Relaxed structures from a DFT study of Sb on Al's site at the inversion domain boundary of the type IDB* on (10-10) in AlN (P63mc)

They can include metastable forms and reference structures, such as a clean host or a free molecule. Learned potentials proposed many of the starting structures, and made any amorphous part.

A guest at one site (Al167N168Sb), relaxed in r2SCAN:
336
Lattice="9.3213 0 0 0 9.9579 0 0 0 37.7299" pbc="T T T"
N 3.147 3.037 0.828
N 6.213 3.038 0.846
N 9.279 3.037 0.828
Al 3.139 4.916 0.813
Al 9.287 4.916 0.813
Al 3.115 9.931 0.825
Al 9.311 9.931 0.825
Al 6.213 4.943 0.854
N 0.019 8.024 0.867
N 3.085 8.024 0.867
N 6.213 8.017 0.866
Al 6.213 9.912 0.857
N 1.552 0.71 1.628
N 1.552 5.393 1.625
Al 4.668 2.443 1.748
Al 7.757 2.443 1.748
Al 1.552 2.61 1.739
Al 1.552 7.28 1.715
N 4.656 0.538 1.762
N 7.77 0.538 1.762
N 4.66 5.537 1.755
N 7.766 5.537 1.755
Al 4.649 7.435 1.764
Al 7.777 7.435 1.764
N 4.693 3.035 3.531
N 7.733 3.034 3.531
Al 4.698 4.915 3.548
Al 7.728 4.915 3.548
N 1.552 3.117 3.552
Al 1.552 5.162 3.557
N 1.552 7.189 3.553
N 4.638 8.024 3.569
N 7.788 8.024 3.569
Sb 1.553 9.868 3.554
Al 4.678 9.929 3.566
Al 7.748 9.929 3.566
N 6.213 0.539 4.473
N 3.208 0.707 4.526
N 9.218 0.707 4.526
Al 6.213 2.436 4.452
Al 3.115 2.608 4.461
Al 9.311 2.608 4.461
N 3.211 5.388 4.527
N 9.215 5.388 4.527
N 6.213 5.542 4.458
Al 3.141 7.272 4.472
Al 9.285 7.272 4.472
Al 6.213 7.432 4.453
N 6.213 3.044 6.25
N 3.109 8.03 6.225
N 9.316 8.03 6.225
N 3.106 3.041 6.304
N 9.32 3.041 6.304
Al 3.123 4.912 6.315
Al 6.213 4.942 6.261
Al 9.303 4.912 6.315
N 6.213 8.022 6.253
Al 3.126 9.925 6.291
Al 6.213 9.908 6.276
Al 9.3 9.925 6.291
N 1.552 0.525 7.134
Al 1.552 2.449 7.14
Al 4.667 2.455 7.136
Al 7.759 2.455 7.136
N 1.552 5.533 7.131
Al 1.552 7.449 7.108
Al 4.66 7.439 7.126
Al 7.766 7.439 7.126
N 4.672 0.534 7.154
N 7.754 0.534 7.154
N 4.673 5.523 7.155
N 7.753 5.523 7.155
Al 1.552 0.635 9.021
Al 4.664 0.643 9.03
Al 7.762 0.643 9.03
N 1.552 2.552 9.017
N 4.663 2.561 9.016
N 7.763 2.561 9.016
Al 1.552 5.633 9.011
Al 4.665 5.627 9.024
Al 7.761 5.627 9.024
N 4.659 7.55 9.008
N 7.767 7.549 9.008
N 1.552 7.554 8.996
N 3.106 0.057 9.888
N 6.213 0.057 9.896
N 9.319 0.057 9.888
Al 3.106 3.146 9.873
Al 6.213 3.149 9.881
Al 9.32 3.146 9.873
N 0.001 5.039 9.881
N 3.104 5.039 9.881
N 6.213 5.038 9.895
Al -0.001 8.127 9.871
Al 3.105 8.127 9.871
Al 6.213 8.128 9.875
Al -0.001 0.659 11.681
Al 3.105 0.659 11.681
Al 6.213 0.659 11.687
N 3.106 2.556 11.674
N 6.213 2.555 11.679
N 9.32 2.556 11.674
Al 0 5.636 11.678
Al 3.105 5.636 11.678
Al 6.213 5.637 11.686
N 0 7.533 11.671
N 3.105 7.533 11.671
N 6.213 7.534 11.675
N 1.552 0.065 12.57
N 4.658 0.065 12.572
N 7.768 0.065 12.572
Al 1.552 3.143 12.567
Al 4.659 3.144 12.569
Al 7.767 3.144 12.569
N 1.552 5.044 12.569
N 4.658 5.044 12.571
N 7.768 5.044 12.571
Al 1.552 8.122 12.566
Al 4.658 8.122 12.567
Al 7.768 8.122 12.567
Al 1.552 0.655 14.363
Al 4.659 0.655 14.364
Al 7.767 0.655 14.364
N 1.552 2.554 14.362
N 4.659 2.554 14.363
N 7.767 2.554 14.363
Al 1.552 5.634 14.362
Al 4.658 5.634 14.363
Al 7.767 5.634 14.363
N 1.552 7.533 14.36
N 4.659 7.533 14.361
N 7.767 7.533 14.361
N -0.001 0.065 15.257
N 3.105 0.065 15.257
N 6.213 0.065 15.257
Al -0.001 3.144 15.257
Al 3.105 3.144 15.257
Al 6.213 3.144 15.257
N -0.001 5.044 15.257
N 3.105 5.044 15.257
N 6.213 5.044 15.256
Al 3.106 8.123 15.256
Al 6.213 8.123 15.255
Al 9.32 8.123 15.256
Al 3.106 0.655 17.049
Al 6.213 0.655 17.049
Al 9.32 0.655 17.049
N 3.106 2.554 17.049
N 6.213 2.554 17.049
N 9.32 2.554 17.049
Al 3.106 5.634 17.049
Al 6.213 5.634 17.048
Al 9.32 5.634 17.049
N 3.106 7.533 17.048
N 6.213 7.533 17.048
N 9.32 7.533 17.048
N 1.552 0.064 17.944
N 4.659 0.064 17.943
N 7.766 0.064 17.943
Al 1.552 3.144 17.944
Al 4.659 3.144 17.943
Al 7.767 3.144 17.943
N 1.552 5.043 17.943
N 4.659 5.043 17.943
N 7.766 5.043 17.943
Al 1.552 8.123 17.943
Al 4.659 8.123 17.943
Al 7.766 8.123 17.943
Al 1.552 0.654 19.736
Al 4.659 0.654 19.736
Al 7.766 0.654 19.736
N 1.552 2.553 19.736
N 4.659 2.553 19.736
N 7.766 2.553 19.736
Al 1.552 5.633 19.736
Al 4.659 5.633 19.735
Al 7.766 5.633 19.735
N 1.552 7.532 19.736
N 4.659 7.532 19.735
N 7.766 7.532 19.735
N 3.106 0.064 20.63
N 6.213 0.064 20.63
N 9.32 0.064 20.63
Al 3.106 3.144 20.63
Al 6.213 3.144 20.629
Al 9.32 3.144 20.63
N 3.106 5.043 20.63
N 6.213 5.043 20.63
N 9.32 5.043 20.63
Al 3.106 8.123 20.629
Al 6.213 8.123 20.629
Al 9.32 8.123 20.629
Al 3.106 0.652 22.424
Al 6.213 0.652 22.424
Al 9.32 0.652 22.424
N 3.106 2.553 22.422
N 6.213 2.553 22.422
N 9.32 2.553 22.422
Al 3.106 5.631 22.424
Al 6.213 5.631 22.424
Al 9.32 5.631 22.424
N 3.106 7.532 22.422
N 6.213 7.532 22.422
N 9.32 7.532 22.422
N 1.552 0.064 23.317
N 4.659 0.064 23.317
N 7.766 0.064 23.317
Al 1.552 3.146 23.311
Al 4.659 3.146 23.311
Al 7.766 3.146 23.311
N 1.552 5.043 23.316
N 4.659 5.043 23.316
N 7.766 5.043 23.316
Al 1.552 8.125 23.312
Al 4.659 8.125 23.312
Al 7.766 8.125 23.312
Al 1.552 0.656 25.116
Al 4.659 0.656 25.116
Al 7.767 0.656 25.116
N 1.552 2.545 25.106
N 4.659 2.545 25.106
N 7.767 2.545 25.106
Al 1.552 5.635 25.115
Al 4.659 5.635 25.116
Al 7.767 5.635 25.116
N 1.552 7.524 25.106
N 4.659 7.524 25.106
N 7.767 7.524 25.106
N 3.106 0.072 25.978
N 6.213 0.072 25.978
N 9.32 0.072 25.978
Al 3.106 3.131 25.972
Al 6.213 3.131 25.972
Al 9.32 3.131 25.972
N 3.106 5.051 25.977
N 6.213 5.051 25.977
N 9.32 5.051 25.977
Al 3.106 8.11 25.973
Al 6.213 8.11 25.973
Al 9.32 8.11 25.973
N 3.105 3.032 27.851
N 6.213 3.032 27.851
N 9.32 3.032 27.851
Al 3.105 4.953 27.856
Al 6.213 4.953 27.856
Al 9.32 4.953 27.856
N 3.106 8.012 27.852
N 6.213 8.011 27.852
N 9.32 8.012 27.852
Al 3.106 9.931 27.856
Al 6.213 9.931 27.856
Al 9.32 9.931 27.856
N 1.552 0.559 28.723
N 4.659 0.559 28.722
N 7.767 0.559 28.722
Al 1.552 2.449 28.713
Al 4.659 2.449 28.712
Al 7.767 2.449 28.712
N 1.552 5.538 28.723
N 4.659 5.539 28.722
N 7.767 5.538 28.722
Al 1.552 7.428 28.714
Al 4.659 7.428 28.714
Al 7.767 7.428 28.714
N 1.552 3.041 30.512
N 4.659 3.041 30.511
N 7.767 3.041 30.511
Al 1.552 4.938 30.518
Al 4.659 4.938 30.516
Al 7.767 4.938 30.516
N 1.552 8.02 30.514
N 4.659 8.02 30.513
N 7.767 8.02 30.513
Al 1.552 9.917 30.518
Al 4.659 9.917 30.516
Al 7.767 9.917 30.516
N 3.106 0.552 31.407
N 6.213 0.552 31.404
N 9.32 0.552 31.407
Al 3.106 2.453 31.405
Al 6.213 2.452 31.402
Al 9.32 2.453 31.405
N 3.106 5.531 31.407
N 6.213 5.531 31.402
N 9.32 5.531 31.407
Al 3.106 7.431 31.408
Al 6.213 7.431 31.406
Al 9.32 7.431 31.408
N 3.106 3.041 33.199
N 6.213 3.041 33.194
N 9.32 3.041 33.199
Al 3.106 4.94 33.2
Al 6.213 4.94 33.193
Al 9.32 4.94 33.2
N 3.106 8.02 33.203
N 6.213 8.02 33.201
N 9.32 8.02 33.203
Al 3.106 9.919 33.2
Al 6.213 9.918 33.196
Al 9.319 9.919 33.2
N 1.552 0.553 34.092
N 4.662 0.55 34.092
N 7.764 0.55 34.092
Al 1.552 2.453 34.095
Al 4.661 2.451 34.09
Al 7.764 2.451 34.09
N 1.552 5.529 34.094
N 4.663 5.531 34.088
N 7.763 5.531 34.088
Al 1.552 7.428 34.097
Al 4.661 7.43 34.098
Al 7.765 7.43 34.098
N 1.552 3.04 35.891
N 4.663 3.039 35.88
N 7.762 3.039 35.88
Al 1.552 4.944 35.89
Al 4.666 4.94 35.878
Al 7.76 4.94 35.878
N 1.552 8.019 35.891
N 4.663 8.021 35.895
N 7.763 8.021 35.895
Al 1.552 9.917 35.881
Al 4.667 9.918 35.882
Al 7.759 9.918 35.882
N 3.112 0.546 36.768
N 6.213 0.55 36.793
N 9.314 0.546 36.768
Al 3.112 2.446 36.777
Al 9.314 2.446 36.777
Al 6.213 2.453 36.784
N 3.119 5.537 36.764
N 6.213 5.528 36.787
N 9.306 5.537 36.764
Al 3.107 7.433 36.788
Al 6.213 7.427 36.796
Al 9.319 7.433 36.788

A guest at one site (Al167N168Sb), relaxed in r2SCAN:
336
Lattice="9.3213 0 0 0 9.9579 0 0 0 37.7299" pbc="T T T"
N 3.141 3.037 0.841
N 6.181 3.037 0.841
N 0 3.12 0.862
Al 3.146 4.916 0.857
Al 6.176 4.917 0.857
Al 0 5.164 0.865
N 0 7.19 0.862
N 3.086 8.026 0.878
N 6.235 8.026 0.878
Sb 0 9.868 0.861
Al 3.127 9.93 0.873
Al 6.195 9.93 0.873
N 4.661 0.542 1.781
N 1.656 0.708 1.833
N 7.666 0.708 1.833
Al 4.661 2.442 1.767
Al 1.562 2.61 1.775
Al 7.76 2.61 1.775
N 1.659 5.392 1.836
N 7.663 5.392 1.836
N 4.661 5.544 1.768
Al 1.589 7.279 1.786
Al 7.733 7.279 1.786
Al 4.661 7.436 1.768
N 1.557 8.024 3.539
N 7.765 8.024 3.539
N 1.554 3.037 3.615
N 4.661 3.041 3.563
N 7.767 3.037 3.615
Al 1.571 4.917 3.618
Al 4.661 4.949 3.567
Al 7.75 4.917 3.618
N 4.661 8.018 3.566
Al 1.574 9.933 3.593
Al 4.661 9.915 3.579
Al 7.747 9.933 3.593
Al 0 7.433 4.444
N 0 0.539 4.464
N 3.119 0.547 4.485
N 6.202 0.547 4.485
Al 0 2.44 4.476
Al 3.114 2.445 4.472
Al 6.208 2.445 4.472
N 0 5.538 4.472
N 3.12 5.535 4.492
N 6.202 5.535 4.492
Al 3.108 7.427 4.461
Al 6.213 7.427 4.461
N 0 8.025 6.248
N 0 3.047 6.269
N 3.112 3.046 6.268
N 6.21 3.046 6.268
Al 0 4.939 6.272
Al 3.114 4.937 6.282
Al 6.208 4.937 6.282
N 3.107 8.027 6.258
N 6.215 8.027 6.258
Al 0 9.913 6.272
Al 3.111 9.915 6.282
Al 6.211 9.915 6.282
N 1.553 0.542 7.134
N 4.661 0.54 7.146
N 7.769 0.542 7.134
Al 1.555 2.464 7.131
Al 4.661 2.46 7.138
Al 7.767 2.464 7.131
N 1.554 5.519 7.136
N 4.661 5.522 7.149
N 7.768 5.519 7.136
Al 1.552 7.439 7.124
Al 4.661 7.439 7.129
Al 7.769 7.439 7.124
Al 1.553 0.642 9.015
Al 4.661 0.641 9.022
Al 7.769 0.642 9.015
N 1.555 2.561 9.011
N 4.661 2.561 9.016
N 7.767 2.561 9.011
Al 1.554 5.621 9.015
Al 4.661 5.624 9.022
Al 7.768 5.621 9.015
N 1.553 7.542 9.005
N 4.661 7.544 9.009
N 7.769 7.542 9.005
N 0 0.056 9.882
N 3.105 0.056 9.884
N 6.216 0.056 9.884
Al 0 3.145 9.872
Al 3.107 3.146 9.874
Al 6.215 3.146 9.874
N 0 5.035 9.882
N 3.106 5.036 9.884
N 6.216 5.036 9.884
Al 0 8.124 9.87
Al 3.106 8.125 9.871
Al 6.216 8.125 9.871
Al 0 0.656 11.676
Al 3.107 0.656 11.678
Al 6.215 0.656 11.678
N 0 2.553 11.671
N 3.107 2.553 11.673
N 6.215 2.553 11.673
Al 0 5.635 11.676
Al 3.107 5.635 11.678
Al 6.215 5.635 11.678
N 0 7.532 11.669
N 3.107 7.532 11.67
N 6.215 7.532 11.67
N 1.553 0.063 12.566
N 4.661 0.063 12.566
N 7.769 0.063 12.566
Al 1.553 3.142 12.565
Al 4.661 3.142 12.565
Al 7.768 3.142 12.565
N 1.553 5.042 12.566
N 4.661 5.042 12.566
N 7.769 5.042 12.566
Al 1.553 8.12 12.564
Al 4.661 8.12 12.563
Al 7.768 8.12 12.564
Al 1.554 0.654 14.359
Al 4.661 0.654 14.359
Al 7.768 0.654 14.359
N 1.554 2.553 14.359
N 4.661 2.553 14.359
N 7.768 2.553 14.359
Al 1.554 5.633 14.359
Al 4.661 5.633 14.359
Al 7.768 5.633 14.359
N 1.554 7.532 14.358
N 4.661 7.532 14.358
N 7.768 7.532 14.358
N 0 0.063 15.253
N 3.107 0.063 15.253
N 6.215 0.063 15.253
Al 0 3.143 15.253
Al 3.107 3.143 15.253
Al 6.215 3.143 15.253
N 0 5.042 15.253
N 3.107 5.042 15.253
N 6.215 5.042 15.253
Al 0 8.122 15.253
Al 3.107 8.122 15.252
Al 6.215 8.122 15.252
Al 0 0.653 17.045
Al 3.107 0.653 17.045
Al 6.214 0.653 17.045
N 0 2.553 17.045
N 3.107 2.553 17.045
N 6.214 2.553 17.045
Al 0 5.632 17.045
Al 3.107 5.632 17.045
Al 6.214 5.632 17.045
N 0 7.532 17.045
N 3.107 7.532 17.045
N 6.214 7.532 17.045
N 1.554 0.063 17.939
N 4.661 0.063 17.939
N 7.768 0.063 17.939
Al 1.554 3.143 17.94
Al 4.661 3.143 17.94
Al 7.768 3.143 17.94
N 1.554 5.042 17.939
N 4.661 5.042 17.939
N 7.768 5.042 17.939
Al 1.554 8.122 17.94
Al 4.661 8.122 17.939
Al 7.768 8.122 17.94
Al 1.554 0.653 19.732
Al 4.661 0.653 19.732
Al 7.768 0.653 19.732
N 1.554 2.552 19.732
N 4.661 2.552 19.732
N 7.768 2.552 19.732
Al 1.554 5.632 19.732
Al 4.661 5.632 19.732
Al 7.768 5.632 19.732
N 1.554 7.531 19.732
N 4.661 7.531 19.732
N 7.768 7.531 19.732
N 0 0.063 20.626
N 3.107 0.063 20.626
N 6.214 0.063 20.626
Al 0 3.143 20.625
Al 3.107 3.143 20.626
Al 6.214 3.143 20.626
N 0 5.042 20.626
N 3.107 5.042 20.626
N 6.214 5.042 20.626
Al 0 8.122 20.626
Al 3.107 8.122 20.626
Al 6.214 8.122 20.626
Al 0 0.652 22.42
Al 3.107 0.652 22.42
Al 6.215 0.652 22.42
N 0 2.552 22.418
N 3.107 2.552 22.418
N 6.215 2.552 22.418
Al 0 5.631 22.42
Al 3.107 5.631 22.42
Al 6.215 5.631 22.42
N 0 7.531 22.419
N 3.107 7.531 22.419
N 6.215 7.531 22.419
N 1.554 0.063 23.313
N 4.661 0.063 23.313
N 7.768 0.063 23.313
Al 1.554 3.145 23.307
Al 4.661 3.145 23.307
Al 7.768 3.145 23.307
N 1.554 5.042 23.312
N 4.661 5.042 23.312
N 7.768 5.042 23.312
Al 1.554 8.124 23.308
Al 4.661 8.124 23.308
Al 7.768 8.124 23.308
Al 1.554 0.655 25.112
Al 4.661 0.655 25.112
Al 7.768 0.655 25.112
N 1.553 2.545 25.102
N 4.661 2.545 25.102
N 7.768 2.545 25.102
Al 1.554 5.635 25.111
Al 4.661 5.635 25.112
Al 7.768 5.635 25.111
N 1.554 7.524 25.103
N 4.661 7.524 25.103
N 7.768 7.524 25.103
N 0 0.072 25.974
N 3.107 0.072 25.973
N 6.215 0.072 25.973
Al 0 3.131 25.968
Al 3.107 3.131 25.968
Al 6.215 3.131 25.968
N 0 5.051 25.974
N 3.107 5.051 25.972
N 6.215 5.051 25.972
Al 0 8.11 25.97
Al 3.107 8.11 25.969
Al 6.215 8.11 25.969
N 0 3.033 27.847
N 3.107 3.033 27.846
N 6.215 3.033 27.846
N 0 8.012 27.85
N 3.107 8.012 27.849
N 6.215 8.012 27.849
Al 0 4.953 27.853
Al 3.107 4.953 27.851
Al 6.215 4.953 27.851
Al 0 9.932 27.853
Al 3.107 9.932 27.852
Al 6.215 9.932 27.852
N 1.554 0.56 28.719
N 4.661 0.56 28.716
N 7.768 0.56 28.719
Al 1.554 2.449 28.709
Al 4.661 2.449 28.706
Al 7.768 2.449 28.709
N 1.554 5.539 28.719
N 4.661 5.539 28.714
N 7.768 5.539 28.719
Al 1.554 7.428 28.712
Al 4.661 7.428 28.71
Al 7.768 7.428 28.712
N 1.554 3.042 30.509
N 4.661 3.042 30.503
N 7.768 3.042 30.509
Al 1.554 4.939 30.514
Al 4.661 4.939 30.507
Al 7.768 4.939 30.514
N 1.554 8.021 30.513
N 4.661 8.021 30.51
N 7.768 8.021 30.513
Al 1.554 9.918 30.514
Al 4.661 9.917 30.509
Al 7.767 9.918 30.514
N 0 0.554 31.401
N 3.11 0.552 31.401
N 6.212 0.552 31.401
Al 0 2.456 31.404
Al 3.109 2.453 31.398
Al 6.212 2.453 31.398
N 0 5.53 31.403
N 3.111 5.532 31.397
N 6.211 5.532 31.397
Al 0 7.43 31.405
Al 3.109 7.432 31.406
Al 6.213 7.432 31.406
N 0 3.042 33.201
N 3.111 3.041 33.189
N 6.21 3.041 33.189
Al 0 4.945 33.2
Al 3.114 4.941 33.188
Al 6.208 4.941 33.188
N 0 8.02 33.2
N 3.111 8.022 33.204
N 6.211 8.022 33.204
Al 0 9.918 33.191
Al 3.115 9.919 33.192
Al 6.207 9.919 33.192
N 1.56 0.548 34.077
N 7.762 0.548 34.077
N 4.661 0.552 34.102
Al 1.56 2.448 34.086
Al 7.762 2.448 34.086
Al 4.661 2.455 34.093
N 1.567 5.538 34.073
N 4.661 5.53 34.096
N 7.754 5.538 34.073
Al 1.555 7.434 34.097
Al 4.661 7.429 34.105
Al 7.767 7.434 34.097
N 1.595 3.039 35.867
N 4.661 3.04 35.885
N 7.727 3.039 35.867
Al 1.587 4.917 35.852
Al 4.661 4.945 35.893
Al 7.735 4.917 35.853
N 1.533 8.026 35.906
N 4.661 8.019 35.905
N 7.789 8.026 35.906
Al 1.564 9.933 35.864
Al 4.661 9.914 35.895
Al 7.758 9.933 35.864
N 0 0.712 36.667
N 0 5.394 36.664
N 3.104 0.54 36.8
N 6.218 0.54 36.8
Al 3.116 2.446 36.788
Al 6.205 2.446 36.789
Al 0 2.613 36.779
N 3.108 5.539 36.795
N 6.214 5.539 36.795
Al 0 7.281 36.754
Al 3.097 7.437 36.804
Al 6.225 7.437 36.804

A guest at one site (Al167N168Sb), relaxed in r2SCAN:
336
Lattice="9.3213 0 0 0 9.9579 0 0 0 37.7299" pbc="T T T"
N 0.001 3.04 0.862
N 3.108 3.04 0.862
N 6.215 3.04 0.862
Al 0.001 4.939 0.861
Al 3.108 4.939 0.862
Al 6.215 4.939 0.862
N 0.001 8.019 0.861
N 3.108 8.019 0.862
N 6.215 8.019 0.862
Al 0.001 9.918 0.862
Al 3.108 9.918 0.862
Al 6.215 9.918 0.862
N 1.554 0.55 1.756
N 4.662 0.55 1.756
N 7.769 0.55 1.756
Al 1.554 2.45 1.756
Al 4.662 2.45 1.756
Al 7.769 2.45 1.756
N 1.554 5.529 1.756
N 4.662 5.529 1.756
N 7.769 5.529 1.756
Al 1.554 7.428 1.755
Al 4.662 7.428 1.755
Al 7.769 7.428 1.755
N 1.554 3.04 3.549
N 4.662 3.04 3.549
N 7.769 3.04 3.549
Al 1.554 4.941 3.549
Al 4.662 4.941 3.549
Al 7.769 4.941 3.549
N 1.554 8.019 3.548
N 4.662 8.019 3.548
N 7.769 8.019 3.548
Al 1.554 9.92 3.55
Al 4.662 9.92 3.55
Al 7.769 9.92 3.55
N 0.001 0.55 4.443
N 3.108 0.55 4.442
N 6.215 0.55 4.442
Al 0.001 2.447 4.439
Al 3.108 2.447 4.438
Al 6.215 2.447 4.438
N 0.001 5.529 4.443
N 3.108 5.529 4.442
N 6.216 5.529 4.442
Al 0.001 7.426 4.438
Al 3.108 7.426 4.437
Al 6.216 7.426 4.437
N 0.001 3.047 6.234
N 3.108 3.047 6.233
N 6.216 3.047 6.233
Al 0.001 4.936 6.242
Al 3.107 4.936 6.24
Al 6.216 4.936 6.24
N 0.001 8.026 6.232
N 3.107 8.027 6.231
N 6.216 8.027 6.231
Al 0.001 9.916 6.243
Al 3.108 9.916 6.241
Al 6.216 9.916 6.241
N 1.555 0.541 7.105
N 4.662 0.542 7.101
N 7.768 0.541 7.105
Al 1.555 2.462 7.101
Al 4.662 2.462 7.1
Al 7.768 2.462 7.101
N 1.554 5.52 7.103
N 4.662 5.52 7.098
N 7.769 5.52 7.103
Al 1.554 7.44 7.099
Al 4.662 7.44 7.094
Al 7.769 7.44 7.099
Al 1.555 0.638 8.983
Al 4.662 0.639 8.979
Al 7.768 0.638 8.983
N 1.555 2.558 8.982
N 4.662 2.557 8.98
N 7.768 2.558 8.982
Al 1.555 5.617 8.983
Al 4.662 5.617 8.975
Al 7.768 5.617 8.983
N 1.554 7.538 8.978
N 4.662 7.538 8.972
N 7.769 7.538 8.978
N 0.001 0.051 9.848
N 3.111 0.053 9.847
N 6.212 0.053 9.847
Al 0.001 3.144 9.843
Al 3.109 3.142 9.844
Al 6.214 3.142 9.844
N 0.001 5.033 9.849
N 3.112 5.03 9.843
N 6.211 5.03 9.843
Al 0.001 8.119 9.842
Al 3.11 8.121 9.836
Al 6.213 8.121 9.836
Al 0.001 0.655 11.638
Al 3.115 0.654 11.64
Al 6.208 0.654 11.64
N 0.001 2.55 11.644
N 3.112 2.548 11.647
N 6.212 2.548 11.647
Al 0.001 5.628 11.648
Al 3.115 5.632 11.635
Al 6.209 5.632 11.635
N 0.001 7.528 11.644
N 3.112 7.529 11.632
N 6.211 7.529 11.632
N 1.561 0.064 12.52
N 4.662 0.06 12.545
N 7.763 0.064 12.52
Al 1.556 3.134 12.539
Al 4.662 3.14 12.547
Al 7.768 3.134 12.539
N 1.568 5.032 12.516
N 4.662 5.04 12.54
N 7.755 5.032 12.516
Al 1.561 8.121 12.528
Al 4.662 8.114 12.535
Al 7.763 8.121 12.528
Al 1.564 0.637 14.307
Al 7.759 0.637 14.307
Al 4.662 0.656 14.339
N 1.534 2.544 14.35
N 7.789 2.544 14.35
N 4.662 2.551 14.348
Al 4.662 5.625 14.337
Al 1.588 5.653 14.296
Al 7.736 5.653 14.296
N 1.595 7.531 14.311
N 4.662 7.53 14.328
N 7.728 7.531 14.311
N 0.001 5.175 15.107
N 0.001 9.858 15.109
N 3.105 0.072 15.244
N 6.218 0.072 15.244
Al 3.097 3.133 15.248
Al 6.226 3.133 15.248
Al 0.001 3.288 15.198
N 3.108 5.031 15.238
N 6.215 5.031 15.238
Al 0.001 7.957 15.222
Al 3.117 8.124 15.232
Al 6.206 8.124 15.232
Al 3.128 0.64 17.046
Al 6.195 0.64 17.046
Sb 0.001 0.703 17.033
N 0.001 3.38 17.035
Al 0.001 5.405 17.038
Al 3.146 5.654 17.03
Al 6.177 5.654 17.03
N 0.001 7.45 17.035
N 3.141 7.533 17.014
N 6.182 7.533 17.014
N 3.087 2.544 17.051
N 6.236 2.544 17.051
Al 4.662 3.133 17.941
N 4.662 5.026 17.941
Al 1.563 7.96 17.948
Al 7.76 7.96 17.948
Al 4.662 8.128 17.941
N 4.662 0.07 17.954
Al 1.589 3.291 17.96
Al 7.734 3.291 17.96
N 1.66 5.177 18.01
N 7.663 5.177 18.01
N 1.657 9.862 18.006
N 7.667 9.862 18.006
N 1.557 2.546 19.712
N 7.766 2.546 19.712
N 4.662 2.552 19.739
Al 4.662 5.622 19.739
N 4.662 7.529 19.737
Al 1.575 0.639 19.764
Al 7.748 0.639 19.764
Al 4.662 0.656 19.75
Al 1.572 5.654 19.79
Al 7.751 5.654 19.79
N 1.555 7.533 19.788
N 7.768 7.533 19.788
N 0.001 0.073 20.637
Al 0.001 3.135 20.622
Al 3.109 3.14 20.639
Al 6.214 3.14 20.639
N 0.001 5.032 20.645
Al 3.115 8.122 20.65
Al 6.208 8.122 20.65
N 3.12 0.064 20.658
N 6.203 0.064 20.658
N 3.121 5.035 20.665
N 6.202 5.035 20.665
Al 0.001 8.127 20.654
Al 0.001 0.653 22.439
Al 3.112 0.651 22.449
Al 6.212 0.651 22.449
N 3.107 2.55 22.434
N 6.216 2.55 22.434
N 0.001 2.552 22.425
Al 0.001 5.627 22.441
N 0.001 7.531 22.446
N 3.113 7.531 22.445
N 6.21 7.531 22.445
Al 3.115 5.629 22.45
Al 6.208 5.629 22.45
N 1.554 0.062 23.333
N 4.662 0.063 23.343
N 7.77 0.062 23.333
Al 1.553 3.145 23.323
Al 4.662 3.144 23.328
Al 7.77 3.145 23.323
N 1.555 5.041 23.336
N 4.662 5.039 23.348
N 7.769 5.041 23.336
Al 1.556 8.122 23.33
Al 4.662 8.123 23.337
Al 7.767 8.122 23.33
Al 1.554 0.654 25.133
Al 4.662 0.655 25.14
Al 7.769 0.654 25.133
N 1.554 2.544 25.119
N 4.662 2.544 25.123
N 7.769 2.544 25.119
Al 1.554 5.633 25.135
Al 4.662 5.633 25.142
Al 7.769 5.633 25.135
N 1.555 7.523 25.126
N 4.662 7.523 25.131
N 7.768 7.523 25.126
N 0.001 0.071 25.996
N 3.106 0.072 25.998
N 6.217 0.072 25.998
Al 0.001 3.13 25.988
Al 3.107 3.13 25.989
Al 6.216 3.13 25.989
N 0.001 5.05 25.997
N 3.106 5.05 25.999
N 6.217 5.05 25.999
Al 0.001 8.108 25.991
Al 3.107 8.109 25.994
Al 6.216 8.109 25.994
N 0.001 3.03 27.868
N 3.108 3.03 27.869
N 6.216 3.03 27.869
Al 3.107 4.95 27.877
Al 6.216 4.95 27.877
Al 0.001 4.95 27.875
N 0.001 8.01 27.87
N 3.108 8.01 27.872
N 6.215 8.01 27.872
Al 0.001 9.93 27.875
Al 3.107 9.93 27.877
Al 6.216 9.93 27.877
N 1.554 0.558 28.742
N 4.662 0.558 28.742
N 7.769 0.558 28.742
Al 1.554 2.447 28.732
Al 4.662 2.447 28.731
Al 7.769 2.447 28.732
N 1.554 5.536 28.742
N 4.662 5.536 28.742
N 7.769 5.536 28.742
Al 1.554 7.426 28.733
Al 4.662 7.426 28.733
Al 7.769 7.426 28.733
N 1.554 3.04 30.531
N 4.662 3.04 30.531
N 7.769 3.04 30.531
Al 1.554 4.936 30.537
Al 4.662 4.936 30.537
Al 7.769 4.936 30.537
N 1.554 8.019 30.532
N 4.662 8.018 30.532
N 7.769 8.019 30.532
Al 1.554 9.915 30.537
Al 4.662 9.915 30.537
Al 7.769 9.915 30.537
N 0.001 0.551 31.426
N 3.108 0.55 31.426
N 6.215 0.55 31.426
Al 0.001 2.451 31.424
Al 3.108 2.451 31.424
Al 6.215 2.451 31.424
N 0.001 5.529 31.426
N 3.108 5.529 31.426
N 6.215 5.529 31.426
Al 0.001 7.43 31.425
Al 3.108 7.43 31.425
Al 6.215 7.43 31.425
N 0.001 3.04 33.218
N 3.108 3.04 33.218
N 6.215 3.04 33.218
Al 0.001 4.939 33.219
Al 3.108 4.939 33.219
Al 6.215 4.939 33.219
N 0.001 8.019 33.219
N 3.108 8.019 33.218
N 6.215 8.019 33.218
Al 0.001 9.918 33.219
Al 3.108 9.918 33.219
Al 6.215 9.918 33.219
N 1.555 0.55 34.112
N 4.662 0.55 34.112
N 7.769 0.55 34.112
Al 1.555 2.45 34.112
Al 4.662 2.45 34.112
Al 7.769 2.45 34.112
N 1.555 5.529 34.112
N 4.662 5.529 34.112
N 7.769 5.529 34.112
Al 1.555 7.429 34.113
Al 4.662 7.429 34.112
Al 7.769 7.429 34.113
N 1.555 3.04 35.905
N 4.662 3.04 35.905
N 7.769 3.04 35.905
Al 1.555 4.939 35.905
Al 4.662 4.939 35.905
Al 7.769 4.939 35.905
N 1.555 8.019 35.905
N 4.662 8.019 35.905
N 7.769 8.019 35.905
Al 1.555 9.918 35.905
Al 4.662 9.918 35.905
Al 7.769 9.918 35.905
N 0.001 0.55 36.799
N 3.108 0.55 36.799
N 6.215 0.55 36.799
Al 0.001 2.45 36.799
Al 3.108 2.45 36.799
Al 6.215 2.45 36.799
N 0.001 5.529 36.799
N 3.108 5.529 36.799
N 6.215 5.529 36.799
Al 0.001 7.429 36.799
Al 3.108 7.429 36.799
Al 6.215 7.429 36.799
